Relaxed structures: Y4Se3SCl4

Shear strain was applied to Y4Se3SCl4 between [100] and [001]. The strain is the decrease of the right angle between them, in hundredths of a radian. Indices refer to the conventional cell of the ordered crystal (Fmm2). Only the atoms relaxed in the strained cells.

Y4Se3SCl4 (Fmm2), relaxed in r2SCAN+D3(BJ) (our DFT code):
{"group": "Fmm2", "cell": {"a": 8.057, "b": 11.091, "c": 15.073}, "sites": [["Cl", "4a", 0, 0, 0.0567], ["Cl", "4a", 0, 0, 0.5568], ["Cl", "8b", 0.25, 0.25, 0.4439], ["S", "4a", 0, 0, 0.798], ["Se", "4a", 0, 0, 0.3073], ["Se", "8b", 0.25, 0.25, 0.1948], ["Y", "8c", 0, 0.2438, 0.8292], ["Y", "8d", 0.2492, 0, 0.6726]]}

Y4Se3SCl4 (Fmm2), relaxed in vdW-DF3-opt1 (Quantum ESPRESSO):
{"group": "Fmm2", "cell": {"a": 7.985, "b": 11.053, "c": 14.911}, "sites": [["Cl", "4a", 0, 0, 0.0554], ["Cl", "4a", 0, 0, 0.5556], ["Cl", "8b", 0.25, 0.25, 0.4452], ["S", "4a", 0, 0, 0.7992], ["Se", "4a", 0, 0, 0.309], ["Se", "8b", 0.25, 0.25, 0.1932], ["Y", "8c", 0, 0.2436, 0.8292], ["Y", "8d", 0.2494, 0, 0.6727]]}

Y4Se3SCl4 (Fmm2), relaxed in LDA (VASP):
{"group": "Fmm2", "cell": {"a": 7.909, "b": 10.939, "c": 14.674}, "sites": [["Cl", "4a", 0, 0, 0.0544], ["Cl", "4a", 0, 0, 0.5545], ["Cl", "8b", 0.25, 0.25, 0.4463], ["S", "4a", 0, 0, 0.7996], ["Se", "4a", 0, 0, 0.3095], ["Se", "8b", 0.25, 0.25, 0.1927], ["Y", "8c", 0, 0.2437, 0.8297], ["Y", "8d", 0.2493, 0, 0.6723]]}

Y4Se3SCl4 (Fmm2), relaxed in r2SCAN+D3(BJ)-ATM (our DFT code):
{"group": "Fmm2", "cell": {"a": 8.063, "b": 11.1, "c": 15.147}, "sites": [["Cl", "4a", 0, 0, 0.0578], ["Cl", "4a", 0, 0, 0.5577], ["Cl", "8b", 0.25, 0.25, 0.4429], ["S", "4a", 0, 0, 0.7977], ["Se", "4a", 0, 0, 0.3071], ["Se", "8b", 0.25, 0.25, 0.1951], ["Y", "8c", 0, 0.2438, 0.8288], ["Y", "8d", 0.2492, 0, 0.673]]}

Y4Se3SCl4 (Fmm2), relaxed in HSE06+D3(BJ) (our DFT code):
{"group": "Fmm2", "cell": {"a": 7.983, "b": 10.997, "c": 14.742}, "sites": [["Cl", "4a", 0, 0, 0.0525], ["Cl", "4a", 0, 0, 0.553], ["Cl", "8b", 0.25, 0.25, 0.4479], ["S", "4a", 0, 0, 0.7983], ["Se", "4a", 0, 0, 0.308], ["Se", "8b", 0.25, 0.25, 0.1943], ["Y", "8c", 0, 0.2434, 0.8312], ["Y", "8d", 0.2494, 0, 0.6707]]}

Y4Se3SCl4 (Fmm2), relaxed in vdW-DF (SIESTA):
{"group": "Fmm2", "cell": {"a": 8.19, "b": 11.298, "c": 15.594}, "sites": [["Cl", "4a", 0, 0, 0.0602], ["Cl", "4a", 0, 0, 0.5602], ["Cl", "8b", 0.25, 0.25, 0.4406], ["S", "4a", 0, 0, 0.7966], ["Se", "4a", 0, 0, 0.3063], ["Se", "8b", 0.25, 0.25, 0.1959], ["Y", "8c", 0, 0.2434, 0.828], ["Y", "8d", 0.2491, 0, 0.6739]]}

Y4Se3SCl4 (Fmm2), +0.75% shear strain between [100] and [001], relaxed in r2SCAN+D3(BJ) (our DFT code):
{"group": "Cm", "cell": {"a": 8.056, "b": 11.091, "c": 8.519, "beta": 117.79}, "sites": [["Cl", "2a", 0.441, 0.5, 0.3863], ["Cl", "2a", 0.4411, 0, 0.3865], ["Cl", "4b", 0.3083, 0.2501, 0.6122], ["S", "2a", 0.2029, 0.5, 0.9041], ["Se", "2a", 0.1937, 0, 0.8853], ["Se", "4b", 0.0542, 0.25, 0.1103], ["Y", "2a", 0.0759, 0, 0.1547], ["Y", "2a", 0.0774, 0.5, 0.1548], ["Y", "4b", 0.1715, 0.2562, 0.8416]]}

Y4Se3SCl4 (Fmm2), +0.75% shear strain between [100] and [001], relaxed in rVV10 (our DFT code):
{"group": "Cm", "cell": {"a": 8.111, "b": 11.187, "c": 8.493, "beta": 118.09}, "sites": [["Cl", "2a", 0.4441, 0.5, 0.3924], ["Cl", "2a", 0.4445, 0, 0.3932], ["Cl", "4b", 0.305, 0.2501, 0.6058], ["S", "2a", 0.2021, 0.5, 0.9025], ["Se", "2a", 0.1924, 0, 0.8826], ["Se", "4b", 0.0554, 0.25, 0.1129], ["Y", "2a", 0.0774, 0, 0.1574], ["Y", "2a", 0.0787, 0.5, 0.1575], ["Y", "4b", 0.1699, 0.2569, 0.8385]]}

Y4Se3SCl4 (Fmm2), +0.75% shear strain between [100] and [001], relaxed in r2SCAN+D3(BJ)-ATM (our DFT code):
{"group": "Cm", "cell": {"a": 8.063, "b": 11.1, "c": 8.553, "beta": 117.69}, "sites": [["Cl", "2a", 0.4401, 0, 0.3845], ["Cl", "2a", 0.4401, 0.5, 0.3845], ["Cl", "4b", 0.3092, 0.2501, 0.6141], ["S", "2a", 0.2031, 0.5, 0.9045], ["Se", "2a", 0.1939, 0, 0.8858], ["Se", "4b", 0.0539, 0.25, 0.1099], ["Y", "2a", 0.0755, 0, 0.1539], ["Y", "2a", 0.0771, 0.5, 0.154], ["Y", "4b", 0.172, 0.2562, 0.8424]]}

Y4Se3SCl4 (Fmm2), +0.75% shear strain between [100] and [001], relaxed in HSE06+D3(BJ) (our DFT code):
{"group": "Cm", "cell": {"a": 7.983, "b": 10.997, "c": 8.356, "beta": 118.1}, "sites": [["Cl", "2a", 0.445, 0.5, 0.394], ["Cl", "2a", 0.4455, 0, 0.3951], ["Cl", "4b", 0.3041, 0.2501, 0.6042], ["S", "2a", 0.2026, 0.5, 0.9034], ["Se", "2a", 0.1932, 0, 0.8841], ["Se", "4b", 0.0546, 0.25, 0.1114], ["Y", "2a", 0.0781, 0, 0.1586], ["Y", "2a", 0.0794, 0.5, 0.1587], ["Y", "4b", 0.1694, 0.2566, 0.8375]]}

Y4Se3SCl4 (Fmm2), +0.75% shear strain between [100] and [001], relaxed in vdW-DF (SIESTA):
{"group": "Cm", "cell": {"a": 8.19, "b": 11.298, "c": 8.781, "beta": 117.37}, "sites": [["Cl", "2a", 0.4375, 0, 0.3795], ["Cl", "2a", 0.4378, 0.5, 0.3796], ["Cl", "4b", 0.3116, 0.2502, 0.6189], ["S", "2a", 0.2042, 0.5, 0.9069], ["Se", "2a", 0.195, 0, 0.8873], ["Se", "4b", 0.0531, 0.25, 0.1082], ["Y", "2a", 0.0744, 0, 0.152], ["Y", "2a", 0.0763, 0.5, 0.1523], ["Y", "4b", 0.1727, 0.2566, 0.844]]}

Y4Se3SCl4 (Fmm2), +1.5% shear strain between [100] and [001], relaxed in r2SCAN+D3(BJ) (our DFT code):
{"group": "Cm", "cell": {"a": 8.056, "b": 11.091, "c": 8.492, "beta": 117.45}, "sites": [["Cl", "2a", 0.4389, 0.5, 0.3863], ["Cl", "2a", 0.439, 0, 0.3865], ["Cl", "4b", 0.3104, 0.2502, 0.6123], ["S", "2a", 0.2037, 0.5, 0.904], ["Se", "2a", 0.1947, 0, 0.8853], ["Se", "4b", 0.0532, 0.25, 0.1104], ["Y", "2a", 0.0752, 0, 0.1547], ["Y", "2a", 0.0768, 0.5, 0.1548], ["Y", "4b", 0.1722, 0.2562, 0.8416]]}

Y4Se3SCl4 (Fmm2), +1.5% shear strain between [100] and [001], relaxed in rVV10 (our DFT code):
{"group": "Cm", "cell": {"a": 8.111, "b": 11.187, "c": 8.467, "beta": 117.76}, "sites": [["Cl", "2a", 0.442, 0.5, 0.3924], ["Cl", "2a", 0.4424, 0, 0.3932], ["Cl", "4b", 0.3072, 0.2502, 0.6059], ["S", "2a", 0.203, 0.5, 0.9025], ["Se", "2a", 0.1934, 0, 0.8825], ["Se", "4b", 0.0544, 0.25, 0.113], ["Y", "2a", 0.0767, 0, 0.1573], ["Y", "2a", 0.0781, 0.5, 0.1575], ["Y", "4b", 0.1707, 0.2569, 0.8385]]}

Y4Se3SCl4 (Fmm2), +1.5% shear strain between [100] and [001], relaxed in r2SCAN+D3(BJ)-ATM (our DFT code):
{"group": "Cm", "cell": {"a": 8.063, "b": 11.1, "c": 8.526, "beta": 117.36}, "sites": [["Cl", "2a", 0.4379, 0, 0.3844], ["Cl", "2a", 0.438, 0.5, 0.3845], ["Cl", "4b", 0.3114, 0.2502, 0.6141], ["S", "2a", 0.2039, 0.5, 0.9045], ["Se", "2a", 0.1949, 0, 0.8857], ["Se", "4b", 0.053, 0.25, 0.11], ["Y", "2a", 0.0747, 0, 0.1539], ["Y", "2a", 0.0763, 0.5, 0.154], ["Y", "4b", 0.1727, 0.2562, 0.8424]]}

Y4Se3SCl4 (Fmm2), +1.5% shear strain between [100] and [001], relaxed in HSE06+D3(BJ) (our DFT code):
{"group": "Cm", "cell": {"a": 7.983, "b": 10.997, "c": 8.33, "beta": 117.77}, "sites": [["Cl", "2a", 0.443, 0.5, 0.3939], ["Cl", "2a", 0.4435, 0, 0.395], ["Cl", "4b", 0.3062, 0.2503, 0.6042], ["S", "2a", 0.2035, 0.5, 0.9034], ["Se", "2a", 0.1943, 0, 0.884], ["Se", "4b", 0.0535, 0.25, 0.1114], ["Y", "2a", 0.0775, 0, 0.1585], ["Y", "2a", 0.0788, 0.5, 0.1587], ["Y", "4b", 0.17, 0.2566, 0.8375]]}

Y4Se3SCl4 (Fmm2), +1.5% shear strain between [100] and [001], relaxed in vdW-DF (SIESTA):
{"group": "Cm", "cell": {"a": 8.19, "b": 11.298, "c": 8.754, "beta": 117.03}, "sites": [["Cl", "2a", 0.4354, 0, 0.3795], ["Cl", "2a", 0.4356, 0.5, 0.3795], ["Cl", "4b", 0.3138, 0.2502, 0.619], ["S", "2a", 0.2051, 0.5, 0.9068], ["Se", "2a", 0.1959, 0, 0.8872], ["Se", "4b", 0.0521, 0.25, 0.1083], ["Y", "2a", 0.0737, 0, 0.152], ["Y", "2a", 0.0755, 0.5, 0.1522], ["Y", "4b", 0.1735, 0.2566, 0.8441]]}

Y4Se3SCl4 (Fmm2), +2.25% shear strain between [100] and [001], relaxed in r2SCAN+D3(BJ) (our DFT code):
{"group": "Cm", "cell": {"a": 8.057, "b": 11.091, "c": 8.466, "beta": 117.12}, "sites": [["Cl", "2a", 0.4368, 0.5, 0.3862], ["Cl", "2a", 0.4368, 0, 0.3864], ["Cl", "4b", 0.3126, 0.2503, 0.6123], ["S", "2a", 0.2045, 0.5, 0.904], ["Se", "2a", 0.1957, 0, 0.8852], ["Se", "4b", 0.0523, 0.25, 0.1105], ["Y", "2a", 0.0745, 0, 0.1546], ["Y", "2a", 0.0761, 0.5, 0.1548], ["Y", "4b", 0.173, 0.2562, 0.8416]]}

Y4Se3SCl4 (Fmm2), +2.25% shear strain between [100] and [001], relaxed in rVV10 (our DFT code):
{"group": "Cm", "cell": {"a": 8.111, "b": 11.187, "c": 8.44, "beta": 117.42}, "sites": [["Cl", "2a", 0.44, 0.5, 0.3923], ["Cl", "2a", 0.4403, 0, 0.3931], ["Cl", "4b", 0.3093, 0.2504, 0.6059], ["S", "2a", 0.2038, 0.5, 0.9024], ["Se", "2a", 0.1945, 0, 0.8824], ["Se", "4b", 0.0534, 0.25, 0.1131], ["Y", "2a", 0.076, 0, 0.1572], ["Y", "2a", 0.0774, 0.5, 0.1575], ["Y", "4b", 0.1714, 0.2569, 0.8385]]}

Y4Se3SCl4 (Fmm2), +2.25% shear strain between [100] and [001], relaxed in vdW-DF3-opt1 (Quantum ESPRESSO):
{"group": "Cm", "cell": {"a": 7.986, "b": 11.052, "c": 8.378, "beta": 117.17}, "sites": [["Cl", "2a", 0.4379, 0.5, 0.3886], ["Cl", "2a", 0.438, 0, 0.389], ["Cl", "4b", 0.3114, 0.2504, 0.6097], ["S", "2a", 0.2033, 0.5, 0.9014], ["Se", "2a", 0.1942, 0, 0.8818], ["Se", "4b", 0.0537, 0.25, 0.1138], ["Y", "2a", 0.0745, 0, 0.1543], ["Y", "2a", 0.0759, 0.5, 0.1546], ["Y", "4b", 0.173, 0.2564, 0.8417]]}

Y4Se3SCl4 (Fmm2), +2.25% shear strain between [100] and [001], relaxed in LDA (VASP):
{"group": "Cm", "cell": {"a": 7.909, "b": 10.939, "c": 8.257, "beta": 117.32}, "sites": [["Cl", "2a", 0.4388, 0.5, 0.3908], ["Cl", "2a", 0.4388, 0, 0.391], ["Cl", "4b", 0.3105, 0.2504, 0.6075], ["S", "2a", 0.2029, 0.5, 0.9007], ["Se", "2a", 0.1936, 0, 0.8809], ["Se", "4b", 0.0543, 0.25, 0.1147], ["Y", "2a", 0.0747, 0, 0.1553], ["Y", "2a", 0.0762, 0.5, 0.1555], ["Y", "4b", 0.1726, 0.2563, 0.8407]]}

Y4Se3SCl4 (Fmm2), +2.25% shear strain between [100] and [001], relaxed in r2SCAN+D3(BJ)-ATM (our DFT code):
{"group": "Cm", "cell": {"a": 8.063, "b": 11.1, "c": 8.5, "beta": 117.02}, "sites": [["Cl", "2a", 0.4357, 0, 0.3844], ["Cl", "2a", 0.4358, 0.5, 0.3844], ["Cl", "4b", 0.3136, 0.2503, 0.6142], ["S", "2a", 0.2047, 0.5, 0.9044], ["Se", "2a", 0.1959, 0, 0.8857], ["Se", "4b", 0.052, 0.25, 0.11], ["Y", "2a", 0.074, 0, 0.1538], ["Y", "2a", 0.0756, 0.5, 0.154], ["Y", "4b", 0.1735, 0.2562, 0.8425]]}

Y4Se3SCl4 (Fmm2), +2.25% shear strain between [100] and [001], relaxed in HSE06+D3(BJ) (our DFT code):
{"group": "Cm", "cell": {"a": 7.983, "b": 10.997, "c": 8.304, "beta": 117.43}, "sites": [["Cl", "2a", 0.441, 0.5, 0.3939], ["Cl", "2a", 0.4414, 0, 0.395], ["Cl", "4b", 0.3083, 0.2504, 0.6043], ["S", "2a", 0.2044, 0.5, 0.9033], ["Se", "2a", 0.1954, 0, 0.8839], ["Se", "4b", 0.0524, 0.25, 0.1115], ["Y", "2a", 0.0768, 0, 0.1584], ["Y", "2a", 0.0783, 0.5, 0.1587], ["Y", "4b", 0.1706, 0.2566, 0.8375]]}

Y4Se3SCl4 (Fmm2), +2.25% shear strain between [100] and [001], relaxed in vdW-DF (SIESTA):
{"group": "Cm", "cell": {"a": 8.19, "b": 11.298, "c": 8.727, "beta": 116.69}, "sites": [["Cl", "2a", 0.4333, 0, 0.3794], ["Cl", "2a", 0.4334, 0.5, 0.3795], ["Cl", "4b", 0.316, 0.2503, 0.619], ["S", "2a", 0.2059, 0.5, 0.9067], ["Se", "2a", 0.1968, 0, 0.8871], ["Se", "4b", 0.0511, 0.25, 0.1084], ["Y", "2a", 0.073, 0, 0.1519], ["Y", "2a", 0.0748, 0.5, 0.1522], ["Y", "4b", 0.1744, 0.2566, 0.8442]]}
